Relaxed point defects in In2Cu2ZnS5 (C2221)

Each is one defect in a periodic cell, named by the atoms that it adds and removes. Nearby atoms may have rearranged, and its site needn't be the most stable one. Unless it was free, the lattice is the bulk crystal's, which may come from another functional.

One S vacancy (Cu16In16S39Zn8, charge -2), relaxed in r2SCAN+rVV10:
79
Lattice="-10.9526 0 0 -5.4763 0 10.9286 -2.7382 13.7745 -5.4643" pbc="T T T"
In -13.708 12.39 -4.087
In -8.95 13.006 -4.114
S -6.694 13.721 -2.786
S -12.389 8.194 -2.663
S -6.895 8.194 -2.673
S -12.167 13.743 -2.684
S -4.111 10.961 -2.588
S -9.532 10.931 -2.518
In -8.147 4.137 -1.4
Zn -10.966 6.877 -1.356
Zn -5.46 6.886 -1.384
Cu -13.687 9.583 -1.379
Cu -5.498 12.365 -1.399
In -2.811 4.096 -1.328
Cu -8.181 9.544 -1.343
Cu -10.914 12.324 -1.343
S -12.335 10.971 -0.152
S -9.507 8.182 -0.051
S -4.004 8.182 -0.072
S -6.836 10.972 -0.136
S -15.239 13.744 0.009
S -4.188 2.674 0.067
S -12.222 5.516 0.073
S -6.747 5.58 0.074
S -9.422 2.678 0.204
Cu -10.867 4.116 1.338
Cu -5.389 4.16 1.298
Cu -2.79 1.393 1.352
Zn -13.64 6.872 1.366
Zn -8.197 6.876 1.369
In -10.939 9.619 1.371
In -5.448 9.592 1.367
In -13.613 12.445 1.391
In -8.224 12.39 1.369
Cu -8.055 1.281 1.536
S -12.306 2.772 2.55
S -6.762 2.819 2.592
S -4.165 5.58 2.646
S -9.651 5.577 2.663
S -12.395 8.229 2.819
S -6.91 8.202 2.818
S -14.998 10.965 2.876
S -9.585 11.001 2.922
Cu -16.613 12.18 3.826
In -10.972 1.38 4.12
In -5.363 1.355 4.074
In -13.66 4.177 4.08
In -8.183 4.176 4.089
Zn -10.932 6.929 4.099
Zn -5.452 6.889 4.105
Cu -8.205 9.598 4.114
Cu -11.06 12.356 4.108
Cu -13.601 9.646 4.19
S -17.764 10.986 5.342
S -6.975 0.017 5.44
S -14.963 8.2 5.389
S -9.562 8.281 5.422
S -12.53 11.214 5.424
S -9.746 13.762 5.449
S -12.227 5.595 5.514
S -6.779 5.608 5.547
S -9.558 2.795 5.603
S -4.092 2.822 5.621
Cu -13.627 1.45 6.823
Cu -8.16 1.43 6.816
Cu -10.909 4.216 6.797
Cu -5.465 4.219 6.828
Zn -13.682 6.881 6.835
Zn -8.245 6.941 6.822
In -11.123 9.767 6.767
In -16.352 9.615 6.896
S -12.262 2.845 7.991
S -9.352 0.045 8.15
S -6.794 2.813 8.061
S -15.121 5.581 8.15
S -9.628 5.585 8.12
S -14.881 0.044 8.175
In -5.458 1.406 9.609
In -11.379 0.956 9.662

One S vacancy (Cu16In16S39Zn8, charge -1, atomic moments summing to 0.7 μB), loosely relaxed in r2SCAN+rVV10:
79
Lattice="-10.9526 0 0 -5.4763 0 10.9286 -2.7382 13.7745 -5.4643" pbc="T T T"
In -8.757 12.859 -4.265
In -13.701 12.387 -4.094
S -6.738 13.728 -2.788
S -12.389 8.197 -2.658
S -6.91 8.199 -2.67
S -12.102 13.745 -2.749
S -9.53 10.996 -2.566
S -4.108 10.978 -2.581
In -8.165 4.163 -1.4
Zn -10.953 6.887 -1.357
Zn -5.465 6.891 -1.382
Cu -13.684 9.593 -1.372
Cu -8.193 9.585 -1.368
Cu -5.514 12.379 -1.409
In -2.77 4.142 -1.349
Cu -10.907 12.337 -1.337
S -9.505 8.213 -0.067
S -4.004 8.185 -0.073
S -12.334 10.996 -0.143
S -6.838 10.986 -0.142
S -15.217 13.763 -0.039
S -4.123 2.753 0.125
S -12.209 5.535 0.078
S -6.753 5.581 0.074
S -9.442 2.694 0.18
Cu -10.87 4.12 1.342
Cu -5.411 4.192 1.331
Cu -8.024 1.292 1.427
Cu -2.78 1.374 1.368
Zn -13.645 6.875 1.371
Zn -8.213 6.884 1.357
In -10.95 9.616 1.376
In -5.461 9.585 1.359
In -8.219 12.379 1.383
In -13.65 12.45 1.388
S -12.295 2.766 2.55
S -6.757 2.789 2.582
S -9.648 5.57 2.661
S -4.162 5.588 2.663
S -12.386 8.211 2.828
S -6.925 8.203 2.811
S -15.013 10.966 2.878
S -9.607 11.014 2.923
Cu -16.678 12.12 3.807
In -5.394 1.349 4.112
In -10.917 1.379 4.078
In -13.66 4.166 4.08
In -8.189 4.16 4.082
Zn -10.936 6.896 4.115
Zn -5.468 6.894 4.105
Cu -8.234 9.589 4.101
Cu -11.057 12.388 4.103
Cu -13.623 9.617 4.169
S -17.793 10.953 5.346
S -14.974 8.199 5.394
S -9.566 8.265 5.419
S -12.497 11.168 5.391
S -6.998 0.015 5.488
S -12.229 5.563 5.54
S -6.783 5.591 5.537
S -9.747 13.765 5.457
S -9.557 2.779 5.607
S -4.088 2.809 5.629
Cu -13.616 1.435 6.805
Cu -10.918 4.172 6.832
Cu -5.476 4.204 6.825
Zn -13.684 6.88 6.828
Zn -8.239 6.935 6.817
In -11.093 9.739 6.79
Cu -8.21 1.4 6.874
In -16.358 9.611 6.897
S -12.264 2.788 8.047
S -6.806 2.796 8.058
S -15.128 5.575 8.135
S -9.637 5.585 8.118
S -14.866 0.04 8.179
S -9.47 0.075 8.236
In -5.462 1.397 9.598
In -11.271 1.155 9.823

One Zn vacancy (Cu16In16S40Zn7, charge -2), loosely relaxed in r2SCAN+rVV10:
79
Lattice="-10.9526 0 0 -5.4763 0 10.9286 -2.7382 13.7745 -5.4643" pbc="T T T"
In -13.689 12.343 -4.098
In -8.212 12.349 -4.097
S -12.439 8.131 -2.677
S -6.926 8.204 -2.656
S -12.165 13.763 -2.735
S -6.687 13.764 -2.733
S -9.596 10.974 -2.588
S -4.109 10.956 -2.587
In -8.212 4.202 -1.366
In -2.797 4.283 -1.445
Zn -5.45 6.832 -1.416
Zn -10.983 6.95 -1.399
Cu -13.643 9.547 -1.399
Cu -8.216 9.594 -1.371
Cu -10.948 12.369 -1.362
Cu -5.458 12.361 -1.378
S -12.327 10.986 -0.153
S -6.841 10.989 -0.154
S -9.484 8.196 -0.061
S -4.031 8.202 -0.088
S -15.202 13.77 -0.01
S -4.076 2.797 0.145
S -12.224 5.563 0.062
S -6.767 5.578 0.087
S -9.575 2.777 0.154
Zn -13.683 6.875 1.328
Cu -8.208 1.383 1.369
Cu -2.735 1.384 1.364
Cu -10.951 4.173 1.363
Cu -5.474 4.167 1.364
Zn -8.224 6.872 1.397
In -10.953 9.584 1.364
In -5.476 9.564 1.364
In -13.679 12.38 1.372
In -8.219 12.38 1.363
S -12.32 2.779 2.577
S -6.868 2.799 2.586
S -4.178 5.577 2.638
S -9.676 5.561 2.667
S -17.646 13.77 2.742
S -12.415 8.192 2.789
S -6.916 8.195 2.815
S -15.06 10.987 2.884
S -9.575 10.981 2.883
In -10.924 1.416 4.104
In -5.476 1.412 4.081
In -13.687 4.203 4.097
Zn -5.491 6.833 4.141
Zn -10.918 6.948 4.126
Cu -8.251 9.549 4.126
Cu -13.679 9.594 4.099
Cu -16.434 12.363 4.114
Cu -10.945 12.37 4.097
In -8.157 4.281 4.17
S -17.791 10.96 5.315
S -12.305 10.979 5.316
S -9.464 8.137 5.402
S -14.975 8.21 5.385
S -7.003 0.011 5.46
S -12.241 5.572 5.536
S -15.207 13.768 5.463
S -9.731 13.767 5.465
S -9.587 2.815 5.623
S -4.088 2.772 5.615
S -6.765 5.634 5.588
Cu -13.682 1.373 6.834
Cu -8.211 1.42 6.828
Cu -5.474 4.206 6.766
Zn -13.691 6.891 6.825
In -10.886 9.492 6.77
Cu -10.936 4.214 6.895
In -16.496 9.493 6.889
S -12.328 2.778 8.048
S -6.841 2.816 8.037
S -15.132 5.576 8.123
S -9.644 5.638 8.072
S -9.415 0.01 8.199
In -10.941 1.414 9.573
In -5.495 1.418 9.553

One In vacancy (Cu16In15S40Zn8, charge -3), loosely relaxed in r2SCAN+rVV10:
79
Lattice="-10.9526 0 0 -5.4763 0 10.9286 -2.7382 13.7745 -5.4643" pbc="T T T"
S -4.197 13.637 -5.329
In -8.21 12.367 -4.099
S -12.232 13.638 -2.867
S -12.385 8.224 -2.662
S -6.876 8.228 -2.687
S -3.968 11.13 -2.656
S -9.577 10.966 -2.58
In -8.246 4.148 -1.359
In -2.725 4.155 -1.38
Zn -10.958 6.909 -1.396
Zn -5.482 6.897 -1.386
Cu -13.765 9.642 -1.434
Cu -8.189 9.59 -1.376
Cu -5.407 12.326 -1.413
Cu -10.995 12.425 -1.438
S -12.32 10.978 -0.183
S -6.842 11.007 -0.154
S -9.504 8.201 -0.078
S -4.027 8.198 -0.082
S -9.75 13.75 0.007
S -12.236 5.574 0.062
S -6.776 5.572 0.061
S -9.578 2.763 0.163
S -4.104 2.79 0.161
Cu -2.703 1.324 1.295
In -13.697 12.388 1.321
Cu -8.249 1.322 1.435
Cu -10.952 4.16 1.366
Cu -5.478 4.183 1.365
Zn -13.694 6.884 1.355
Zn -8.217 6.887 1.365
In -10.952 9.637 1.362
In -5.475 9.611 1.361
In -8.201 12.391 1.407
S -12.326 2.766 2.572
S -6.847 2.789 2.573
S -3.945 -0.001 2.737
S -9.664 5.576 2.665
S -4.176 5.573 2.667
S -12.15 13.744 2.728
S -12.399 8.199 2.799
S -6.924 8.197 2.803
S -15.058 11.003 2.879
S -9.577 10.974 2.907
In -10.856 1.242 3.953
In -5.491 1.361 4.092
In -13.661 4.152 4.093
In -8.229 4.151 4.11
Zn -10.943 6.915 4.119
Zn -5.47 6.903 4.111
Cu -13.71 9.587 4.103
Cu -16.486 12.325 4.145
Cu -8.128 9.637 4.162
Cu -10.898 12.412 4.171
S -12.326 10.964 5.308
S -12.483 0.026 5.448
S -15.019 8.224 5.416
S -9.509 8.22 5.393
S -17.932 11.128 5.382
S -12.25 5.585 5.544
S -6.778 5.57 5.539
S -15.216 13.771 5.458
S -9.617 2.756 5.594
S -4.118 2.791 5.615
In -16.563 9.758 6.739
Cu -13.69 1.394 6.832
Cu -8.216 1.394 6.834
Cu -10.945 4.175 6.819
Cu -5.484 4.176 6.843
Zn -13.683 6.945 6.829
Zn -8.207 6.933 6.83
In -10.811 9.758 6.916
S -12.309 2.789 8.049
S -6.812 2.757 8.069
S -15.12 5.586 8.111
S -9.645 5.574 8.113
S -14.895 0.025 8.215
In -10.931 1.36 9.566
In -5.568 1.241 9.707

One In vacancy (Cu16In15S40Zn8, charge -2, atomic moments summing to 0.9 μB), loosely relaxed in r2SCAN+rVV10:
79
Lattice="-10.9526 0 0 -5.4763 0 10.9286 -2.7382 13.7745 -5.4643" pbc="T T T"
S -4.218 13.644 -5.332
In -8.21 12.361 -4.098
S -12.214 13.647 -2.864
S -12.391 8.219 -2.668
S -6.877 8.229 -2.685
S -3.961 11.138 -2.656
S -6.682 13.771 -2.727
S -9.585 10.962 -2.588
In -8.24 4.154 -1.365
In -2.722 4.157 -1.38
Zn -10.958 6.906 -1.398
Zn -5.484 6.893 -1.385
Cu -13.762 9.646 -1.434
Cu -8.191 9.593 -1.378
Cu -5.402 12.332 -1.42
Cu -10.988 12.422 -1.433
S -12.319 10.977 -0.182
S -6.843 11.01 -0.163
S -9.501 8.2 -0.081
S -4.029 8.201 -0.083
S -9.761 13.758 -0.001
S -12.235 5.574 0.064
S -6.774 5.567 0.063
S -9.579 2.763 0.161
S -4.101 2.783 0.162
Cu -2.695 1.341 1.294
In -13.693 12.38 1.333
Cu -8.249 1.339 1.441
Cu -10.951 4.165 1.366
Cu -5.473 4.182 1.363
Zn -13.695 6.885 1.353
Zn -8.214 6.885 1.366
In -10.951 9.615 1.362
In -5.479 9.61 1.36
In -8.205 12.385 1.395
S -12.324 2.77 2.577
S -6.847 2.788 2.572
S -9.666 5.576 2.664
S -4.178 5.572 2.664
S -12.141 13.752 2.734
S -12.401 8.198 2.802
S -6.924 8.201 2.804
S -15.061 11.003 2.887
S -9.58 10.975 2.903
In -10.868 1.25 3.961
In -5.484 1.369 4.09
In -13.669 4.159 4.099
In -8.233 4.157 4.111
Zn -10.94 6.915 4.122
Zn -5.469 6.901 4.11
Cu -13.705 9.592 4.105
Cu -16.496 12.331 4.148
Cu -8.128 9.646 4.16
Cu -10.909 12.415 4.161
S -12.315 10.96 5.318
S -15.019 8.226 5.414
S -9.502 8.219 5.399
S -17.939 11.137 5.387
S -12.477 0.019 5.456
S -12.25 5.586 5.545
S -6.773 5.562 5.538
S -15.221 13.765 5.46
S -9.62 2.75 5.591
S -4.12 2.786 5.617
In -16.571 9.742 6.729
Cu -13.688 1.397 6.83
Cu -8.216 1.407 6.833
Cu -10.947 4.175 6.815
Cu -5.482 4.174 6.85
Zn -13.684 6.946 6.829
Zn -8.209 6.912 6.83
In -10.802 9.743 6.929
S -12.307 2.784 8.046
S -6.808 2.747 8.072
S -15.121 5.584 8.11
S -9.65 5.564 8.117
S -14.9 0.021 8.205
In -10.94 1.364 9.569
In -5.556 1.247 9.7

One interstitial S atom (Cu16In16S41Zn8, charge -2), relaxed in r2SCAN+rVV10:
81
Lattice="-10.9526 0 0 -5.4763 0 10.9286 -2.7382 13.7745 -5.4643" pbc="T T T"
S -4.211 13.733 -5.414
In -8.195 12.452 -4.591
In -13.65 12.422 -3.969
S -6.748 13.708 -2.938
S -12.398 8.221 -2.658
S -9.515 11.125 -2.747
S -6.926 8.09 -2.565
S -4.08 10.949 -2.517
Cu -8.3 9.626 -1.546
Cu -5.67 12.291 -1.531
In -2.732 4.141 -1.403
In -8.269 4.187 -1.376
Zn -10.984 6.892 -1.368
Cu -10.915 12.375 -1.416
Zn -5.441 6.826 -1.307
Cu -13.632 9.602 -1.292
S -9.54 8.268 -0.168
S -6.954 10.927 -0.212
S -4.038 8.215 -0.067
S -12.314 11.05 -0.116
S -15.487 13.572 -0.07
S -7.275 0.211 0.016
S -4.102 2.75 0.07
S -6.782 5.546 0.08
S -12.273 5.567 0.056
S -9.689 2.862 0.156
Zn -8.219 6.979 1.239
Cu -5.409 4.161 1.294
Zn -13.691 6.891 1.336
In -10.956 9.635 1.346
In -5.519 9.637 1.33
In -8.221 12.429 1.31
Cu -2.704 1.421 1.361
Cu -11.057 4.181 1.443
Cu -8.41 1.49 1.472
In -13.758 12.405 1.494
S -6.828 2.818 2.486
S -9.687 5.698 2.494
S -4.167 5.574 2.616
S -12.264 2.695 2.679
S -17.649 13.771 2.711
S -12.39 8.197 2.753
S -6.917 8.184 2.766
S -9.492 0.092 2.894
S -15.139 10.915 2.941
S -9.505 10.95 2.86
In -5.424 1.367 3.937
In -8.057 4.449 3.851
In -13.661 4.164 4.046
Zn -5.402 6.945 4.05
S -12.711 12.993 3.991
Zn -10.934 6.91 4.055
Cu -13.685 9.542 4.083
Cu -8.166 9.561 4.115
Cu -16.455 12.393 4.156
Cu -10.726 12.024 4.39
In -10.956 1.357 4.529
S -6.95 0.061 5.373
S -9.468 3.274 5.379
S -9.405 8.093 5.368
S -14.989 8.223 5.406
S -17.843 11 5.355
S -4.118 2.775 5.53
S -12.28 5.645 5.481
S -6.63 5.62 5.495
S -12.172 10.538 5.494
Cu -8.018 1.775 6.477
Cu -13.71 1.374 6.75
Cu -5.404 4.176 6.78
Cu -10.976 4.29 6.786
Zn -8.114 6.824 6.812
Zn -13.699 6.902 6.825
S -9.997 0.831 6.881
In -16.414 9.646 6.854
In -10.773 9.341 7.01
S -12.41 2.902 7.942
S -6.768 2.813 8.017
S -15.163 5.609 8.108
S -9.626 5.597 8.122
In -11.035 1.403 9.389
In -5.473 1.351 9.572

One interstitial S atom (Cu16In16S41Zn8, charge -1, atomic moments summing to 0.8 μB), loosely relaxed in r2SCAN+rVV10:
81
Lattice="-10.9526 0 0 -5.4763 0 10.9286 -2.7382 13.7745 -5.4643" pbc="T T T"
S -4.204 13.746 -5.42
In -8.22 12.439 -4.514
In -13.639 12.415 -3.99
S -6.734 13.721 -2.927
S -12.405 8.22 -2.661
S -9.534 11.1 -2.726
S -6.929 8.12 -2.591
S -4.077 10.971 -2.521
Cu -8.279 9.634 -1.513
Cu -5.638 12.325 -1.505
In -8.284 4.207 -1.378
In -2.733 4.161 -1.406
Zn -10.979 6.9 -1.373
Cu -10.914 12.379 -1.41
Zn -5.46 6.838 -1.328
Cu -13.637 9.605 -1.299
S -9.527 8.26 -0.157
S -6.932 10.954 -0.204
S -4.039 8.21 -0.079
S -12.303 11.047 -0.126
S -15.445 13.626 -0.067
S -7.249 0.176 0.006
S -9.676 2.849 0.147
S -4.09 2.754 0.078
S -12.266 5.572 0.053
S -6.785 5.55 0.071
Cu -5.421 4.166 1.292
Zn -13.697 6.887 1.335
Zn -8.225 6.954 1.259
In -10.954 9.62 1.35
In -5.539 9.605 1.325
In -8.22 12.425 1.321
Cu -2.697 1.421 1.356
Cu -8.385 1.475 1.442
Cu -11.039 4.183 1.417
In -13.739 12.399 1.443
S -6.827 2.81 2.487
S -9.688 5.669 2.529
S -4.178 5.573 2.618
S -12.276 2.721 2.656
S -12.398 8.198 2.759
S -6.935 8.174 2.778
S -9.475 0.083 2.871
S -15.143 10.918 2.894
S -9.504 10.943 2.858
In -5.417 1.383 3.947
In -8.088 4.383 3.878
S -12.649 12.957 3.873
In -13.667 4.179 4.047
Zn -10.945 6.909 4.062
Zn -5.428 6.923 4.056
Cu -13.708 9.548 4.065
Cu -8.166 9.565 4.121
Cu -16.446 12.38 4.125
In -10.97 1.372 4.432
Cu -10.719 12.022 4.418
S -17.825 11.003 5.342
S -6.946 0.056 5.374
S -9.515 3.187 5.416
S -9.436 8.128 5.374
S -14.99 8.21 5.393
S -4.109 2.779 5.536
S -12.269 5.629 5.49
S -6.677 5.6 5.497
S -12.225 10.601 5.471
Cu -8.015 1.756 6.49
Cu -13.704 1.393 6.769
Cu -5.408 4.186 6.769
Cu -10.993 4.272 6.814
Zn -8.141 6.841 6.813
Zn -13.697 6.897 6.819
In -16.416 9.626 6.842
S -9.934 0.837 7.041
In -10.795 9.401 6.997
S -6.763 2.83 8.02
S -12.413 2.89 7.982
S -15.169 5.617 8.098
S -9.638 5.595 8.115
S -14.904 0.001 8.171
In -11.01 1.41 9.439
In -5.467 1.363 9.559

One interstitial Zn atom (Cu16In16S40Zn9, charge +2), relaxed in r2SCAN+rVV10:
81
Lattice="-10.9526 0 0 -5.4763 0 10.9286 -2.7382 13.7745 -5.4643" pbc="T T T"
In -13.361 12.394 -4.146
In -8.527 12.396 -4.065
Zn -5.47 12.432 -4.104
S -12.439 8.178 -2.67
S -4.089 11.023 -2.731
S -6.951 8.141 -2.62
S -9.64 10.895 -2.528
In -8.185 4.206 -1.377
In -2.734 4.194 -1.356
Zn -10.961 6.89 -1.37
Cu -5.5 12.392 -1.429
Zn -5.464 6.846 -1.344
Cu -13.65 9.564 -1.333
Cu -8.196 9.565 -1.338
Cu -10.941 12.359 -1.347
S -12.338 10.996 -0.169
S -6.828 10.984 -0.179
S -9.51 8.193 -0.078
S -4.031 8.209 -0.097
S -15.217 13.756 -0.048
S -9.75 13.754 0.015
S -9.581 2.819 0.146
S -12.242 5.586 0.073
S -6.748 5.556 0.094
S -4.08 2.763 0.162
In -10.955 9.595 1.347
Cu -2.729 1.324 1.354
Cu -8.206 1.456 1.352
Cu -10.982 4.172 1.353
Cu -5.435 4.173 1.365
Zn -13.684 6.901 1.354
Zn -8.214 6.878 1.352
In -5.462 9.594 1.363
In -13.681 12.401 1.358
In -8.205 12.361 1.356
S -12.332 2.761 2.555
S -6.836 2.82 2.567
S -9.671 5.56 2.619
S -4.17 5.588 2.638
S -4.117 0.018 2.725
S -17.616 13.752 2.701
S -9.331 0.057 2.777
S -12.378 8.204 2.807
S -6.909 8.19 2.785
S -12.149 13.758 2.765
S -15.026 10.991 2.882
S -9.585 10.98 2.886
Cu -13.721 9.545 4.034
Cu -8.216 9.566 4.048
In -10.95 1.425 4.103
In -13.682 4.194 4.067
In -8.235 4.209 4.088
Zn -10.954 6.846 4.062
Zn -5.461 6.886 4.074
Cu -16.42 12.358 4.061
Cu -10.906 12.392 4.135
In -5.575 1.526 4.222
S -17.726 10.898 5.239
S -9.457 8.138 5.333
S -14.931 8.172 5.381
S -12.323 11.031 5.444
S -12.224 5.555 5.525
S -6.741 5.566 5.515
S -9.568 2.784 5.622
S -4.06 2.803 5.645
Cu -13.659 1.362 6.81
Cu -8.235 1.364 6.835
Cu -10.946 4.168 6.823
Cu -5.471 4.18 6.82
Zn -13.688 6.82 6.825
Zn -8.204 6.816 6.823
In -10.947 9.343 6.816
In -16.422 9.489 6.819
S -12.322 2.783 8.02
S -6.878 2.803 7.998
S -15.153 5.568 8.125
S -9.67 5.555 8.12
In -5.364 1.524 9.419
In -10.937 1.429 9.542
S -6.82 0.015 10.918
S -12.554 0.055 10.864

One interstitial In atom (Cu16In17S40Zn8, charge +3), loosely relaxed in r2SCAN+rVV10:
81
Lattice="-10.9526 0 0 -5.4763 0 10.9286 -2.7382 13.7745 -5.4643" pbc="T T T"
S -9.74 13.754 -5.438
In -8.231 12.404 -4.027
In -13.364 12.626 -3.958
S -4.12 11.023 -2.805
S -12.434 8.204 -2.642
S -9.614 10.98 -2.549
S -7.131 7.947 -2.403
Cu -13.798 9.629 -1.48
Cu -5.422 12.344 -1.463
In -2.736 4.197 -1.363
In -8.226 4.22 -1.333
Zn -10.985 6.882 -1.345
Cu -8.285 9.603 -1.305
Cu -10.915 12.368 -1.29
Zn -5.465 6.764 -1.203
S -6.781 10.943 -0.234
S -12.407 11.006 -0.223
S -4.044 8.231 -0.084
S -1.435 0.064 0.015
S -9.555 8.193 -0.036
S -15.256 13.761 -0.041
S -12.258 5.571 0.09
S -9.579 2.798 0.194
S -4.096 2.804 0.171
S -6.802 5.528 0.199
In -8.014 12.487 1.209
Zn -13.704 6.887 1.346
In -11.097 9.56 1.27
In -13.755 12.369 1.339
Cu -8.17 1.43 1.358
Cu -2.746 1.415 1.37
Cu -10.966 4.188 1.376
Cu -5.431 4.173 1.418
Zn -8.265 6.888 1.41
In -5.489 9.581 1.4
S -12.332 2.798 2.575
S -6.834 2.822 2.587
S -3.928 0.01 2.722
S -9.697 5.573 2.678
S -4.202 5.628 2.661
S -9.539 11.027 2.663
S -12.425 8.198 2.813
S -9.281 0.176 2.92
S -6.977 8.232 2.86
S -15.052 10.971 2.915
Cu -10.476 12.952 3.483
In -5.458 1.452 4.08
In -13.71 4.219 4.079
In -8.234 4.188 4.101
Zn -11.011 6.852 4.082
Zn -5.509 6.888 4.116
Cu -13.742 9.524 4.085
Cu -16.395 12.378 4.1
In -11 1.505 4.192
Cu -8.241 9.617 4.16
S -17.789 11.049 5.334
In -9.988 11.178 5.294
S -15.007 8.172 5.415
S -9.579 8.193 5.446
S -6.958 0.023 5.469
S -6.784 5.575 5.541
S -12.413 10.68 5.544
S -4.096 2.81 5.625
S -12.261 5.574 5.563
S -9.573 2.833 5.681
Cu -13.67 1.42 6.805
Cu -8.202 1.382 6.822
Cu -5.51 4.166 6.807
Zn -13.795 6.771 6.836
Cu -10.972 4.201 6.873
Zn -8.187 6.838 6.869
In -16.428 9.552 6.868
In -11.109 9.155 7.193
S -6.874 2.795 8.017
S -9.553 0.084 8.136
S -12.351 2.823 8.058
S -14.823 0.018 8.205
S -15.224 5.524 8.157
S -9.688 5.595 8.151
In -5.371 1.53 9.465
In -11.006 1.468 9.615

One interstitial In atom (Cu16In17S40Zn8, charge +1), relaxed in r2SCAN+rVV10:
81
Lattice="-10.9526 0 0 -5.4763 0 10.9286 -2.7382 13.7745 -5.4643" pbc="T T T"
S -4.29 13.729 -5.442
In -13.693 12.307 -4.11
In -8.234 12.362 -4.103
S -12.197 13.749 -2.764
S -12.397 8.199 -2.657
S -6.874 8.255 -2.658
S -6.697 13.753 -2.736
S -9.597 10.94 -2.612
S -4.107 10.975 -2.56
Cu -11.06 12.253 -1.455
Zn -5.479 6.889 -1.395
Cu -13.721 9.545 -1.381
Cu -8.225 9.586 -1.381
Cu -5.517 12.336 -1.387
In -8.224 4.188 -1.335
Zn -10.957 6.929 -1.343
In -2.82 4.32 -1.163
S -12.365 10.925 -0.165
S -6.872 10.973 -0.169
S -9.487 8.214 -0.068
S -4.037 8.181 -0.081
S -9.744 13.553 -0.133
S -15.285 13.72 -0.005
S -6.746 5.589 0.062
S -4.144 2.744 0.157
S -12.228 5.689 0.175
S -9.482 2.799 0.281
Cu -5.468 4.198 1.341
Zn -8.191 6.889 1.348
In -5.49 9.585 1.331
In -13.741 12.321 1.337
Cu -8.153 1.32 1.391
Cu -2.777 1.359 1.355
Cu -10.914 4.234 1.361
Zn -13.697 6.966 1.426
In -10.948 9.587 1.362
In -8.223 12.32 1.395
S -12.363 2.822 2.458
S -6.821 2.783 2.504
S -4.183 5.587 2.637
S -9.638 5.603 2.662
S -12.196 13.723 2.716
S -12.384 8.244 2.849
S -6.922 8.206 2.785
S -15.09 10.966 2.881
S -9.588 10.953 2.912
In -11.143 1.3 3.949
In -8.222 4.137 4.042
In -13.602 4.262 4.041
Zn -5.435 6.947 4.047
In -5.474 1.406 4.052
Zn -10.912 6.933 4.093
Cu -13.686 9.637 4.099
Cu -8.201 9.568 4.092
Cu -16.456 12.373 4.058
Cu -10.935 12.362 4.078
S -17.796 10.971 5.274
S -12.315 11.009 5.301
S -14.954 8.222 5.361
S -9.472 8.204 5.404
S -15.225 13.736 5.432
S -9.848 2.752 5.482
S -12.192 5.623 5.534
S -6.752 5.658 5.496
S -3.96 2.811 5.573
Cu -8.804 0.868 6.263
In -6.938 2.672 6.334
Cu -16.009 4.556 6.581
Cu -13.662 1.371 6.841
Zn -13.597 6.992 6.794
In -16.44 9.564 6.793
In -10.927 9.621 6.804
Cu -11.005 4.183 6.86
Zn -8.205 6.895 6.852
S -12.356 2.793 8.049
S -9.651 5.542 8.107
S -14.928 0.015 8.176
S -14.995 5.742 8.162
S -6.346 3.252 8.675
In -10.987 1.385 9.533
In -16.295 1.291 9.79

One interstitial In atom (Cu16In17S40Zn8, charge +2, atomic moments summing to 0.8 μB), relaxed in r2SCAN+rVV10:
81
Lattice="-10.9526 0 0 -5.4763 0 10.9286 -2.7382 13.7745 -5.4643" pbc="T T T"
In -13.692 12.313 -4.1
In -8.232 12.345 -4.127
S -6.64 13.709 -2.779
S -12.181 13.767 -2.762
S -12.399 8.191 -2.662
S -6.884 8.252 -2.656
S -9.595 10.974 -2.588
S -4.094 10.97 -2.554
In -8.209 4.193 -1.354
Zn -10.961 6.913 -1.357
Zn -5.484 6.907 -1.378
Cu -13.693 9.554 -1.374
Cu -8.222 9.596 -1.385
Cu -11.029 12.312 -1.419
Cu -5.484 12.329 -1.362
In -2.862 4.333 -1.166
S -12.345 10.953 -0.16
S -6.863 10.972 -0.164
S -9.497 8.217 -0.091
S -4.03 8.195 -0.076
S -9.691 13.639 -0.113
S -15.262 13.738 0.001
S -6.75 5.585 0.067
S -4.138 2.741 0.178
S -12.241 5.669 0.153
S -9.495 2.812 0.251
Cu -10.944 4.208 1.337
Zn -8.197 6.91 1.325
In -5.492 9.575 1.348
Cu -8.162 1.346 1.378
Cu -2.73 1.375 1.353
Cu -5.48 4.188 1.353
Zn -13.699 6.957 1.42
In -10.951 9.579 1.359
In -13.754 12.301 1.354
In -8.197 12.304 1.416
S -12.344 2.818 2.51
S -6.833 2.785 2.532
S -9.695 5.641 2.609
S -4.195 5.584 2.642
S -12.201 13.71 2.723
S -12.4 8.244 2.841
S -6.929 8.192 2.799
S -15.104 10.965 2.901
S -9.589 10.95 2.908
In -11.09 1.309 3.984
In -5.387 1.375 3.956
In -8.255 4.231 3.955
In -13.627 4.267 4.053
Zn -5.441 6.938 4.065
Zn -10.938 6.95 4.102
Cu -13.703 9.621 4.104
Cu -8.196 9.576 4.095
Cu -16.456 12.383 4.081
Cu -10.93 12.353 4.087
S -17.794 10.976 5.287
S -12.315 10.989 5.292
S -14.967 8.214 5.38
S -9.478 8.208 5.398
S -15.22 13.754 5.441
S -9.732 2.802 5.514
S -12.197 5.608 5.535
S -6.792 5.611 5.502
S -9.754 13.73 5.478
S -4.005 2.776 5.575
Cu -8.792 0.865 6.292
In -6.948 2.622 6.279
Cu -5.141 4.483 6.622
Cu -13.661 1.376 6.84
Cu -10.983 4.183 6.85
Zn -13.601 6.977 6.803
In -16.438 9.578 6.815
In -10.927 9.619 6.814
Zn -8.231 6.901 6.857
S -12.34 2.792 8.035
S -9.674 5.562 8.113
S -15.018 5.708 8.139
S -14.912 0.014 8.176
S -6.44 3.189 8.608
In -10.979 1.391 9.537
In -16.287 1.282 9.774
